Relaxed structures: Si0.78125Ge0.21875/Si0.3125Ge0.6875 on Si0.75Ge0.25(001)

Each layer is strained to the substrate's lattice, and an alloy is one quasirandom cell.

A superlattice of the two layers (Ge43Si53), relaxed in r2SCAN:
96
Lattice="7.7584 0 0 0 7.7584 0 0 0 33.3169" pbc="T T T"
Si 3.886 0.026 0.69
Si 7.752 0.007 0.719
Si 0.001 3.872 0.722
Ge 3.879 3.851 0.691
Si 1.944 0.027 2.028
Si 5.815 0.003 2.059
Si 1.922 3.852 2.066
Si 5.837 3.876 2.08
Si 1.936 1.926 3.411
Si 5.824 1.933 3.418
Ge 1.937 5.832 3.413
Si 5.822 5.825 3.421
Si 3.877 1.911 4.749
Si 0.004 1.932 4.77
Si 3.9 5.848 4.781
Si 7.739 5.826 4.794
Si 3.883 0.012 6.144
Si 7.756 0.005 6.134
Si 0.022 3.875 6.115
Ge 3.857 3.869 6.122
Si 1.931 0.02 7.482
Si 5.828 0.025 7.487
Si 1.911 3.859 7.507
Ge 5.849 3.855 7.515
Si 1.907 1.932 8.856
Si 5.851 1.907 8.878
Ge 1.932 5.826 8.881
Ge 5.826 5.855 8.904
Si 0 1.929 10.248
Ge 3.878 1.908 10.222
Si 0.005 5.827 10.296
Si 3.874 5.846 10.275
Si 0.002 0.009 11.622
Ge 3.884 3.892 11.641
Si 7.753 3.868 11.612
Si 3.877 7.745 11.646
Si 1.93 0.024 12.97
Si 5.829 0 12.982
Si 1.906 3.853 12.98
Si 5.853 3.877 13.01
Si 1.929 1.937 14.338
Si 5.83 1.93 14.344
Ge 1.918 5.819 14.341
Si 5.841 5.827 14.348
Si 0.003 1.93 15.708
Si 3.877 1.937 15.659
Si 3.9 5.821 15.677
Si 7.738 5.827 15.748
Ge 3.884 3.876 17.049
Si 0.02 0.013 17.085
Ge 3.856 0.004 17.063
Si 7.755 3.865 17.056
Si 1.919 0.009 18.462
Ge 5.839 0.013 18.474
Ge 1.912 3.87 18.466
Ge 5.847 3.866 18.478
Ge 1.956 1.909 19.904
Ge 5.8 1.936 19.939
Ge 1.927 5.849 19.868
Ge 5.831 5.822 19.903
Si 3.871 1.935 21.324
Ge 3.868 5.822 21.314
Ge 0.011 5.851 21.345
Ge 0.006 1.908 21.361
Ge 3.872 0.026 22.741
Ge 3.867 3.852 22.736
Ge 0.009 3.889 22.759
Si 0.006 7.75 22.765
Ge 1.913 0.002 24.187
Ge 1.939 3.877 24.211
Ge 5.816 3.903 24.185
Ge 5.845 7.735 24.161
Si 1.904 1.935 25.589
Ge 5.858 1.931 25.596
Si 1.956 5.824 25.584
Si 5.802 5.829 25.589
Si 3.874 5.83 26.929
Si 0.032 1.936 27.003
Ge 3.849 1.93 26.952
Ge 0.005 5.822 26.978
Ge 3.875 3.912 28.341
Si 0.03 0.022 28.372
Si 0.007 3.856 28.353
Ge 3.847 7.727 28.371
Si 1.913 0 29.768
Ge 5.845 0.005 29.755
Ge 1.916 3.88 29.77
Ge 5.845 3.875 29.757
Ge 1.961 1.911 31.197
Ge 5.796 1.937 31.209
Ge 1.92 5.848 31.182
Ge 5.838 5.822 31.194
Si 3.88 1.914 32.611
Ge 7.756 1.937 32.639
Ge 3.877 5.847 32.61
Ge 0.003 5.822 32.661
